Relaxed structures from a DFT study of an O vacancy near the interface of amorphous Al2O3 on β-Ga2O3(-201)

They can include metastable forms and reference structures, such as a clean host or a free molecule. Learned potentials proposed many of the starting structures, and made any amorphous part.

A periodic cell (Al48Ga60O161, charge +2), relaxed in r2SCAN:
269
Lattice="10.5862 0 0 0.3246 10.5813 0 0 0 25.3893" pbc="T T T"
Al 0.406 9.946 0.032
Ga 5.897 8.627 0.128
Ga 3.627 6.667 0.235
Ga 9.93 2.306 0.337
Ga 1.656 4.296 0.419
Ga 7.663 0.061 0.46
O 5.397 6.923 0.808
O 8.352 3.14 0.858
O 3.322 4.892 0.878
O 9.432 0.558 1.048
O 0.933 2.748 1.118
O 0.37 5.57 1.098
O 7.539 8.994 1.051
O 4.741 9.976 1.058
O 6.554 1.422 1.2
O 8.381 6.058 1.185
O 3.819 1.925 1.265
O 6.043 4.109 1.267
O 2.564 7.754 1.259
O 10.434 8.567 1.313
O 1.752 10.482 1.302
Ga 6.362 5.91 2.102
Ga 2.044 1.638 2.241
Ga 4.256 3.803 2.163
Ga 3.175 9.308 2.175
Ga 1.028 7.253 2.255
Ga 8.649 8.088 2.259
Ga 4.991 0.8 2.448
Ga 7.203 2.886 2.475
Ga 9.36 5.17 2.599
Ga 10.808 10.153 2.629
O 2.704 3.227 3.194
O 4.884 5.331 3.221
O 7.095 7.354 3.188
O 3.256 0.382 3.297
O 5.468 2.517 3.34
O 7.683 4.599 3.32
O 9.87 6.847 3.309
O 0.558 1.134 3.439
O 10.46 3.949 3.448
O 2.028 6.066 3.418
O 4.266 8.199 3.39
O 1.459 8.877 3.404
O 9.208 9.541 3.419
O 8.316 1.792 3.512
O 6.431 10.256 3.473
Ga 3.727 6.537 4.009
Ga 5.95 8.549 4.045
Ga 1.595 4.397 4.067
Ga 7.737 0.163 4.171
Ga 9.964 2.311 4.162
Ga 3.168 0.53 5.183
Ga 5.346 2.66 5.219
Ga 7.533 4.776 5.214
Ga 9.737 6.926 5.225
Ga 1.359 8.984 5.267
O 4.883 0.954 5.688
O 7.066 3.077 5.705
O 9.261 5.208 5.66
O 0.855 7.295 5.732
O 3.059 9.428 5.732
O 2.026 1.735 5.941
O 4.191 3.862 5.93
O 1.448 4.501 5.915
O 6.388 5.982 5.924
O 3.636 6.627 5.887
O 8.566 8.107 5.939
O 5.837 8.727 5.904
O 7.66 0.298 5.992
O 9.843 2.419 5.984
O 10.758 10.199 5.958
Ga 0.481 1.153 6.994
Ga 8.076 2.051 7.031
Ga 2.651 3.267 6.974
Ga 10.267 4.161 6.995
Ga 4.833 5.395 6.95
Ga 1.883 6.253 6.983
Ga 7.024 7.511 6.975
Ga 4.073 8.369 6.973
Ga 9.208 9.624 7.006
Ga 6.229 10.503 6.995
O 9.298 0.799 7.999
O 6.514 1.473 7.99
O 0.896 2.914 7.986
O 8.7 3.604 7.984
O 3.079 5.028 7.98
O 0.314 5.688 7.976
O 5.266 7.134 7.974
O 2.506 7.798 7.964
O 7.441 9.254 7.99
O 4.689 9.912 7.973
O 1.529 0.069 8.191
O 3.708 2.194 8.179
O 5.882 4.326 8.184
O 8.08 6.43 8.181
O 10.26 8.531 8.193
Ga 3.216 0.522 8.773
Ga 5.375 2.665 8.798
Ga 7.554 4.783 8.81
Ga 9.758 6.868 8.806
Ga 1.362 8.977 8.785
Ga 9.195 0.908 9.873
Ga 0.788 3.04 9.862
Ga 2.977 5.146 9.866
Ga 5.17 7.249 9.856
Ga 7.345 9.362 9.867
O 0.314 1.346 10.391
O 2.497 3.455 10.388
O 4.677 5.573 10.415
O 6.871 7.672 10.405
O 9.046 9.797 10.399
O 3.116 0.638 10.622
O 8.032 2.116 10.614
O 10.209 4.241 10.61
O 1.818 6.339 10.64
O 3.999 8.441 10.599
O 1.25 9.09 10.633
O 6.18 10.575 10.596
O 5.289 2.773 10.65
O 7.467 4.893 10.666
O 9.662 6.987 10.659
Ga 1.353 0.275 11.635
Ga 6.481 1.526 11.639
Ga 4.64 9.979 11.617
Ga 3.53 2.406 11.668
Ga 8.667 3.654 11.651
Ga 5.696 4.525 11.712
Ga 0.259 5.759 11.679
Ga 7.889 6.624 11.717
Ga 2.455 7.865 11.652
Ga 10.085 8.731 11.671
O 1.985 1.802 12.636
O 10.705 10.282 12.625
O 4.737 1.163 12.706
O 6.932 3.288 12.727
O 4.128 3.951 12.661
O 6.322 6.061 12.699
O 8.527 8.168 12.658
O 2.881 9.602 12.657
O 7.522 0.441 12.822
O 9.716 2.576 12.821
O 1.303 4.67 12.836
O 9.119 5.399 12.769
O 0.689 7.521 12.77
O 5.682 8.901 12.815
O 3.464 6.834 12.93
Ga 9.217 0.899 13.343
Ga 0.823 2.997 13.388
Ga 7.363 9.347 13.4
Ga 2.967 5.143 13.454
Ga 5.157 7.264 13.461
Al 2.811 9.71 14.427
Al 4.686 1.192 14.51
Al 6.894 3.361 14.525
Al 9.151 5.462 14.598
Al 0.582 7.611 14.586
O 4.469 10.134 14.941
O 6.316 1.739 15.001
O 1.313 0.218 15.14
O 8.551 3.838 15.09
O 0.204 5.943 15.108
O 2.191 8.204 15.139
O 9.099 0.968 15.182
O 0.754 2.894 15.216
O 5.676 4.51 15.204
O 7.277 9.47 15.242
O 3.544 2.291 15.342
O 2.89 5.024 15.262
O 8.027 6.65 15.309
O 5.342 7.355 15.305
O 10.008 8.724 15.379
Al 6.443 6.051 15.914
Al 1.883 1.692 15.988
Al 7.329 0.632 16.093
Al 4.082 3.875 16.087
Al 9.664 2.691 16.208
Al 5.58 9.03 16.154
Al 10.517 10.32 16.157
Al 1.378 5.122 16.432
Al 8.482 8.262 16.401
Al 2.379 8.271 16.938
O 5.685 0.098 17.072
O 0.135 1.337 17.12
O 8.003 2.182 17.118
O 10.498 4.14 17.181
O 8.759 10.157 17.211
O 1.536 6.749 17.336
O 6.769 8.04 17.319
O 3.979 9.022 17.265
O 2.673 4.151 17.435
O 6.941 5.212 17.387
O 1.068 9.405 17.439
O 2.645 1.013 17.529
O 5.117 3.473 17.662
O 9.328 7.153 17.689
Al 4.13 0.122 17.916
Al 6.988 3.376 18.085
Al 1.129 0.375 18.24
Al 8.217 5.915 18.347
Al 0.344 7.377 18.642
Al 3.842 4.085 18.716
Al 7.826 0.558 18.761
Al 10.232 4.078 18.906
O 8.481 4.233 18.99
Al 6.651 8.253 19.083
O 6.647 1.907 19.201
O 10.732 5.713 19.55
O 2.152 7.859 19.636
O 4.396 0.423 19.679
O 4.234 5.517 19.68
O 7.496 6.783 19.715
O 4.963 8.314 19.729
O 7.575 9.621 19.662
O 1.216 0.138 19.919
O 9.177 0.652 19.869
O 0.482 2.855 19.874
O 10.337 8.535 19.892
O 3.531 2.927 20.027
Al 3.661 7.134 20.105
Al 5.243 2.04 20.303
Al 10.593 1.244 20.813
Al 1.973 3.054 20.82
Al 1.284 9.049 20.801
Al 9.075 9.548 20.764
Al 4.434 9.688 20.796
O 5.872 3.682 21.047
Al 0.36 5.797 21.288
Al 5.069 5.261 21.36
Al 8.005 6.464 21.377
O 1.696 4.638 21.68
O 4.117 6.832 21.813
O 2.934 9.409 21.777
O 9.266 5.207 21.851
O 8.648 8.014 21.911
O 10.681 10.166 21.86
O 5.403 1.448 22.022
O 1.581 1.801 21.953
O 0.913 7.297 22.006
O 6.447 6.202 22.116
O 5.56 9.304 22.106
O 9.498 2.142 22.283
O 8.189 10.529 22.27
Al 6.21 0.045 22.72
Al 5.634 3.092 22.801
O 4.329 4.401 22.81
Al 5.486 7.62 22.817
Al 8.96 3.709 22.893
Al 9.404 0.484 23.04
Al 2.678 4.758 23.175
O 7.3 3.493 23.591
Al 3.093 9.423 23.561
Al 1.754 1.73 23.674
Al 0.966 7.375 23.729
Al 8.593 8.286 23.652
O 6.894 7.965 24.01
O 3.068 0.542 24.123
O 2.073 3.408 24.169
O 2.177 6.126 24.236
O 4.264 8.172 24.206
O 0.177 1.071 24.342
O 9.844 7.07 24.262
O 1.483 8.981 24.252
O 9.845 4.146 24.406
O 9.335 9.793 24.379
O 5.247 2.496 24.481
O 6.352 10.578 24.512
Al 4.518 1.008 25.18
Al 6.71 3.115 25.303
Al 9.582 5.664 25.303

A periodic cell (Al48Ga60O161, charge +1, net moment 1 μB), relaxed in r2SCAN:
269
Lattice="10.5862 0 0 0.3246 10.5813 0 0 0 25.3893" pbc="T T T"
Al 0.494 9.934 0.015
Ga 7.844 0.182 0.18
Ga 3.646 6.681 0.225
Ga 5.904 8.727 0.178
Ga 9.82 2.342 0.394
Ga 1.651 4.269 0.426
O 3.341 4.873 0.831
O 5.408 6.982 0.814
O 6.858 1.654 0.922
O 7.57 9.203 0.984
O 9.54 0.497 1.083
O 0.96 2.696 1.07
O 0.386 5.563 1.075
O 6.092 4.131 1.2
O 8.363 6.238 1.166
O 3.843 1.928 1.297
O 2.562 7.698 1.293
O 10.457 8.517 1.312
O 4.664 9.941 1.264
O 1.798 10.452 1.329
O 8.809 3.534 1.45
Ga 6.396 5.952 2.088
Ga 8.634 8.096 2.135
Ga 4.265 3.82 2.156
Ga 3.122 9.261 2.231
Ga 1.982 1.634 2.277
Ga 0.992 7.19 2.251
Ga 7.267 2.94 2.432
Ga 4.872 0.767 2.537
Ga 9.338 5.034 2.533
Ga 10.775 10.131 2.607
O 7.074 7.443 3.136
O 2.714 3.234 3.196
O 4.884 5.342 3.187
O 5.499 2.503 3.283
O 9.86 6.76 3.28
O 3.185 0.427 3.381
O 7.595 4.701 3.364
O 2.03 6.052 3.45
O 1.442 8.86 3.414
O 9.199 9.484 3.431
O 0.525 1.11 3.464
O 4.229 8.206 3.476
O 6.408 10.296 3.495
O 8.275 1.796 3.556
O 10.481 3.965 3.59
Ga 3.726 6.522 4.016
Ga 5.936 8.576 4.037
Ga 7.748 0.14 4.147
Ga 1.611 4.388 4.105
Ga 9.941 2.308 4.163
Ga 3.143 0.54 5.24
Ga 5.355 2.664 5.175
Ga 7.521 4.795 5.223
Ga 9.726 6.905 5.154
Ga 1.344 8.974 5.261
O 4.869 0.976 5.706
O 7.048 3.096 5.734
O 9.231 5.225 5.734
O 0.824 7.296 5.757
O 3.028 9.438 5.784
O 4.195 3.852 5.929
O 6.369 5.992 5.948
O 3.627 6.619 5.906
O 8.573 8.079 5.949
O 5.832 8.738 5.912
O 7.656 0.283 5.988
O 2.005 1.749 5.982
O 9.825 2.41 6.006
O 1.46 4.509 5.962
O 10.758 10.191 5.981
Ga 0.459 1.154 7.006
Ga 8.073 2.046 7.019
Ga 2.649 3.274 6.99
Ga 10.255 4.162 7.005
Ga 4.825 5.391 6.952
Ga 1.868 6.251 6.986
Ga 7.024 7.509 6.969
Ga 4.067 8.363 6.975
Ga 9.203 9.607 6.987
Ga 6.23 10.499 6.98
O 9.287 0.789 8.009
O 6.519 1.459 8.002
O 0.882 2.914 8.008
O 8.696 3.587 8.017
O 3.086 5.024 7.997
O 0.319 5.675 8.018
O 5.259 7.139 7.988
O 2.502 7.786 7.988
O 7.437 9.246 7.994
O 4.688 9.914 7.981
O 1.514 0.077 8.222
O 3.698 2.2 8.204
O 5.868 4.331 8.208
O 8.059 6.438 8.217
O 10.243 8.538 8.221
Ga 3.211 0.519 8.771
Ga 5.378 2.657 8.789
Ga 7.549 4.777 8.81
Ga 9.75 6.865 8.801
Ga 1.353 8.974 8.78
Ga 9.19 0.904 9.868
Ga 0.78 3.038 9.867
Ga 2.976 5.143 9.867
Ga 5.168 7.248 9.855
Ga 7.344 9.357 9.858
O 0.3 1.35 10.42
O 2.486 3.458 10.411
O 4.669 5.579 10.44
O 6.859 7.679 10.432
O 9.033 9.802 10.425
O 3.115 0.635 10.629
O 8.034 2.108 10.633
O 10.206 4.235 10.632
O 3.998 8.436 10.611
O 1.246 9.086 10.639
O 6.181 10.566 10.609
O 5.288 2.767 10.653
O 7.463 4.89 10.677
O 1.821 6.33 10.66
O 9.658 6.983 10.667
Ga 1.349 0.269 11.634
Ga 6.478 1.521 11.636
Ga 4.636 9.974 11.616
Ga 3.53 2.399 11.664
Ga 8.665 3.65 11.655
Ga 5.697 4.521 11.709
Ga 0.257 5.755 11.681
Ga 7.888 6.619 11.717
Ga 2.453 7.862 11.653
Ga 10.083 8.725 11.669
O 1.989 1.793 12.649
O 10.706 10.272 12.639
O 4.736 1.161 12.712
O 6.93 3.285 12.734
O 4.133 3.94 12.67
O 6.324 6.053 12.714
O 8.529 8.159 12.67
O 2.88 9.599 12.663
O 7.515 0.446 12.838
O 9.711 2.58 12.844
O 1.298 4.667 12.849
O 9.114 5.393 12.78
O 0.69 7.516 12.776
O 5.671 8.902 12.829
O 3.46 6.835 12.943
Ga 9.218 0.895 13.337
Ga 0.827 2.989 13.39
Ga 2.969 5.137 13.443
Ga 7.36 9.343 13.386
Ga 5.157 7.259 13.461
Al 2.81 9.711 14.429
Al 4.681 1.192 14.511
Al 6.89 3.357 14.523
Al 9.149 5.453 14.6
Al 0.588 7.604 14.585
O 4.467 10.135 14.95
O 6.312 1.738 15.01
O 1.31 0.215 15.146
O 8.541 3.832 15.11
O 0.202 5.937 15.108
O 2.193 8.206 15.144
O 9.1 0.97 15.183
O 0.76 2.891 15.224
O 5.676 4.504 15.207
O 7.274 9.469 15.232
O 2.892 5.012 15.252
O 8.026 6.643 15.312
O 5.345 7.352 15.311
O 3.541 2.279 15.362
O 10.014 8.718 15.377
Al 6.441 6.044 15.907
Al 1.877 1.682 16.009
Al 7.332 0.615 16.07
Al 4.077 3.87 16.089
Al 9.666 2.682 16.209
Al 5.584 9.029 16.154
Al 10.525 10.315 16.155
Al 1.379 5.102 16.411
Al 8.487 8.261 16.389
Al 2.386 8.275 16.944
O 5.691 0.094 17.082
O 0.134 1.332 17.124
O 7.997 2.154 17.146
O 10.493 4.137 17.171
O 8.764 10.145 17.192
O 1.547 6.737 17.306
O 6.79 8.058 17.319
O 3.988 9.016 17.259
O 2.671 4.154 17.431
O 6.923 5.23 17.398
O 1.072 9.406 17.442
O 2.627 0.997 17.554
O 5.11 3.482 17.658
O 9.336 7.142 17.674
Al 4.125 0.114 17.917
Al 6.975 3.392 18.089
Al 1.103 0.374 18.28
Al 8.209 5.927 18.352
Al 0.364 7.324 18.591
Al 7.812 0.623 18.703
Al 3.841 4.114 18.715
Al 10.228 4.079 18.895
O 8.476 4.243 18.974
Al 6.689 8.299 19.077
O 6.629 1.934 19.2
O 10.753 5.707 19.53
O 4.272 5.551 19.648
O 2.222 7.865 19.58
O 4.391 0.446 19.665
O 7.537 6.838 19.715
O 5.016 8.374 19.71
O 7.62 9.666 19.663
O 9.172 0.682 19.792
O 0.474 2.846 19.836
O 10.412 8.486 19.845
O 1.155 0.103 19.963
O 3.51 2.95 20.01
Al 3.734 7.176 20.073
Al 5.213 2.062 20.279
Al 9.201 9.516 20.593
Al 1.947 3.064 20.802
Al 1.367 8.991 20.774
Al 4.515 9.726 20.822
Al 10.519 1.282 20.851
O 5.851 3.712 21.012
Al 0.354 5.813 21.279
Al 5.094 5.314 21.355
Al 8.023 6.569 21.395
O 1.682 4.652 21.657
O 9.25 5.283 21.823
O 4.185 6.9 21.768
O 2.982 9.423 21.763
O 10.403 10.25 21.837
O 1.552 1.806 21.918
O 8.603 8.189 21.897
O 5.364 1.462 21.978
O 0.929 7.343 21.961
O 6.48 6.244 22.12
O 5.684 9.361 22.096
O 9.49 2.22 22.232
Al 5.577 3.117 22.751
O 4.31 4.447 22.768
Al 5.541 7.672 22.849
Al 8.885 3.751 22.914
Al 6.052 0.168 22.967
Al 9.407 0.623 23.205
Al 2.657 4.753 23.168
O 7.643 0.634 23.492
Al 1.709 1.736 23.645
O 7.185 3.589 23.587
Al 3.118 9.407 23.567
Al 0.985 7.365 23.712
Al 8.654 8.268 23.691
O 6.942 8.015 24.028
O 2.967 0.542 24.109
O 2.045 3.409 24.138
O 2.189 6.126 24.197
O 9.872 7.021 24.195
O 4.267 8.136 24.177
O 0.272 0.946 24.284
O 1.556 8.924 24.255
O 5.093 2.452 24.388
O 9.747 4.237 24.379
O 9.541 9.645 24.361
O 5.825 10.429 24.593
Al 4.316 1.02 25.196
Al 6.525 3.066 25.207
Al 9.559 5.698 25.327

A periodic cell (Al48Ga60O161, charge +2), relaxed in HSE06:
269
Lattice="10.5862 0 0 0.3246 10.5813 0 0 0 25.3893" pbc="T T T"
Al 0.455 9.989 0.046
Ga 5.927 8.695 0.134
Ga 3.664 6.707 0.236
Ga 7.789 0.095 0.412
Ga 1.721 4.349 0.392
Ga 10.005 2.388 0.475
O 3.4 4.903 0.839
O 5.427 6.984 0.812
O 6.981 1.716 0.858
O 0.398 5.577 1.05
O 9.519 0.613 1.07
O 1.102 2.75 1.079
O 7.554 9.093 1.058
O 4.732 10.002 1.096
O 6.136 4.138 1.21
O 8.382 6.195 1.197
O 3.934 1.916 1.292
O 2.567 7.743 1.271
O 10.458 8.601 1.312
O 1.797 10.49 1.322
O 8.896 3.496 1.45
Ga 6.426 5.968 2.098
Ga 4.31 3.837 2.168
Ga 8.669 8.061 2.212
Ga 3.155 9.296 2.186
Ga 2.053 1.66 2.296
Ga 1.022 7.233 2.262
Ga 7.324 2.966 2.432
Ga 4.897 0.806 2.549
Ga 9.386 5.036 2.539
Ga 10.819 10.152 2.639
O 2.779 3.24 3.21
O 4.921 5.365 3.182
O 7.104 7.423 3.181
O 3.22 0.403 3.348
O 5.555 2.518 3.279
O 9.897 6.79 3.273
O 0.554 1.151 3.432
O 7.653 4.692 3.359
O 2.076 6.062 3.413
O 4.276 8.229 3.4
O 1.465 8.876 3.412
O 9.212 9.538 3.403
O 6.447 10.303 3.433
O 8.316 1.806 3.547
O 10.54 3.974 3.572
Ga 3.761 6.556 4.004
Ga 5.964 8.593 4.035
Ga 1.663 4.407 4.107
Ga 7.761 0.169 4.164
Ga 9.973 2.333 4.176
Ga 3.173 0.54 5.245
Ga 5.387 2.676 5.187
Ga 7.551 4.801 5.23
Ga 9.756 6.909 5.18
Ga 1.37 8.978 5.277
O 4.906 0.972 5.654
O 7.085 3.098 5.715
O 9.27 5.22 5.702
O 0.866 7.29 5.725
O 3.068 9.429 5.741
O 4.226 3.858 5.93
O 3.664 6.633 5.882
O 8.602 8.091 5.944
O 5.861 8.748 5.893
O 7.673 0.29 5.987
O 2.034 1.749 5.971
O 9.854 2.418 6.005
O 1.497 4.515 5.951
O 6.403 5.994 5.952
O 10.781 10.199 5.973
Ga 0.483 1.163 7.013
Ga 8.092 2.061 7.033
Ga 2.673 3.282 6.993
Ga 10.278 4.17 7.014
Ga 4.85 5.402 6.955
Ga 1.893 6.256 6.989
Ga 7.047 7.52 6.973
Ga 4.088 8.372 6.975
Ga 9.224 9.618 6.999
Ga 6.249 10.511 6.985
O 4.693 9.938 7.947
O 9.302 0.8 8.005
O 6.522 1.482 7.976
O 0.903 2.925 8.002
O 8.708 3.61 7.997
O 3.105 5.041 7.992
O 0.33 5.695 7.991
O 5.275 7.155 7.98
O 2.512 7.808 7.955
O 7.451 9.258 7.989
O 1.541 0.075 8.203
O 3.723 2.2 8.188
O 5.893 4.335 8.199
O 8.086 6.442 8.202
O 10.272 8.539 8.204
Ga 3.226 0.531 8.78
Ga 5.391 2.671 8.8
Ga 7.564 4.792 8.817
Ga 9.768 6.876 8.808
Ga 1.372 8.983 8.788
Ga 9.201 0.907 9.878
Ga 0.794 3.042 9.874
Ga 2.99 5.148 9.876
Ga 5.18 7.252 9.861
Ga 7.354 9.361 9.867
O 0.318 1.348 10.396
O 2.503 3.458 10.392
O 4.686 5.579 10.422
O 6.875 7.678 10.413
O 9.049 9.799 10.403
O 3.125 0.636 10.628
O 8.041 2.109 10.632
O 10.219 4.236 10.634
O 4.01 8.438 10.615
O 1.26 9.088 10.637
O 6.189 10.569 10.608
O 5.297 2.769 10.654
O 7.477 4.893 10.675
O 1.832 6.334 10.663
O 9.672 6.988 10.664
Ga 1.354 0.276 11.639
Ga 6.483 1.524 11.644
Ga 4.645 9.98 11.625
Ga 3.534 2.408 11.673
Ga 8.669 3.654 11.659
Ga 5.701 4.527 11.718
Ga 0.263 5.761 11.688
Ga 7.893 6.626 11.723
Ga 2.46 7.867 11.661
Ga 10.087 8.731 11.674
O 1.982 1.81 12.631
O 10.701 10.288 12.62
O 4.735 1.166 12.712
O 6.929 3.291 12.735
O 4.125 3.959 12.656
O 6.322 6.066 12.699
O 8.524 8.175 12.656
O 2.879 9.605 12.664
O 7.519 0.443 12.835
O 9.713 2.576 12.833
O 9.119 5.405 12.776
O 0.685 7.527 12.78
O 5.681 8.907 12.83
O 1.301 4.672 12.851
O 3.465 6.837 12.946
Ga 9.215 0.899 13.346
Ga 0.82 2.998 13.39
Ga 7.364 9.349 13.406
Ga 2.966 5.146 13.458
Ga 5.16 7.267 13.461
Al 2.802 9.709 14.433
Al 4.678 1.191 14.516
Al 6.888 3.359 14.531
Al 9.146 5.464 14.601
Al 0.566 7.616 14.592
O 4.456 10.135 14.946
O 6.305 1.738 15.005
O 1.302 0.214 15.144
O 8.544 3.844 15.088
O 0.195 5.95 15.116
O 2.172 8.208 15.147
O 9.09 0.962 15.185
O 0.743 2.884 15.217
O 5.669 4.505 15.212
O 7.273 9.468 15.249
O 2.881 5.018 15.265
O 8.022 6.648 15.319
O 5.347 7.354 15.305
O 3.535 2.288 15.353
O 9.993 8.726 15.394
Al 6.439 6.047 15.911
Al 1.87 1.687 15.986
Al 7.321 0.637 16.097
Al 4.068 3.875 16.096
Al 9.654 2.693 16.205
Al 5.576 9.027 16.154
Al 10.505 10.325 16.16
Al 1.371 5.128 16.437
Al 8.465 8.264 16.407
Al 2.354 8.276 16.941
O 5.666 0.092 17.067
O 0.119 1.336 17.12
O 7.989 2.201 17.098
O 10.493 4.141 17.181
O 8.736 10.17 17.225
O 1.513 6.756 17.346
O 6.759 8.045 17.328
O 3.959 9.015 17.258
O 2.669 4.168 17.438
O 6.921 5.221 17.39
O 1.05 9.411 17.444
O 2.626 1.007 17.525
O 5.102 3.483 17.673
O 9.304 7.162 17.703
Al 4.107 0.109 17.895
Al 6.976 3.38 18.072
Al 1.112 0.38 18.237
Al 8.191 5.924 18.352
Al 3.828 4.097 18.723
Al 0.319 7.379 18.652
Al 7.799 0.54 18.772
Al 10.204 4.086 18.899
O 8.456 4.238 18.979
Al 6.631 8.252 19.088
O 6.631 1.901 19.179
O 10.679 5.721 19.559
O 2.126 7.865 19.641
O 4.368 0.418 19.656
O 4.206 5.53 19.684
O 7.467 6.78 19.727
O 4.939 8.316 19.723
O 7.553 9.613 19.68
O 1.177 0.151 19.916
O 9.133 0.649 19.896
O 0.441 2.858 19.869
O 10.319 8.543 19.9
O 3.495 2.926 20.015
Al 3.633 7.146 20.111
Al 5.214 2.028 20.26
Al 10.556 1.252 20.813
Al 1.935 3.059 20.805
Al 1.261 9.066 20.791
Al 9.056 9.548 20.78
Al 4.415 9.691 20.784
O 5.826 3.68 21.018
Al 5.048 5.276 21.347
Al 0.31 5.795 21.297
Al 7.977 6.467 21.39
O 1.66 4.648 21.649
O 4.101 6.844 21.811
O 2.911 9.413 21.759
O 1.534 1.816 21.944
O 9.216 5.194 21.875
O 8.639 8.01 21.912
O 10.654 10.173 21.868
O 5.384 1.426 21.975
O 0.881 7.278 22.024
O 6.421 6.206 22.129
O 5.53 9.304 22.097
O 9.443 2.147 22.294
O 8.164 10.505 22.328
Al 6.17 0.037 22.733
Al 5.536 3.069 22.735
O 4.285 4.412 22.768
Al 5.464 7.634 22.823
Al 8.873 3.693 22.915
Al 9.396 0.502 23.056
Al 2.643 4.791 23.134
Al 3.058 9.411 23.541
O 7.187 3.453 23.594
Al 8.583 8.31 23.647
Al 1.708 1.758 23.666
Al 0.937 7.367 23.746
O 6.883 8.009 24
O 2.987 0.528 24.119
O 2.02 3.45 24.123
O 2.167 6.13 24.236
O 4.238 8.175 24.201
O 0.164 1.09 24.349
O 9.814 7.067 24.265
O 1.461 8.976 24.251
O 5.035 2.477 24.397
O 9.327 9.823 24.411
O 9.69 4.101 24.46
O 6.239 10.58 24.515
Al 4.422 0.956 25.162
Al 6.451 3.088 25.203
Al 9.546 5.666 25.33
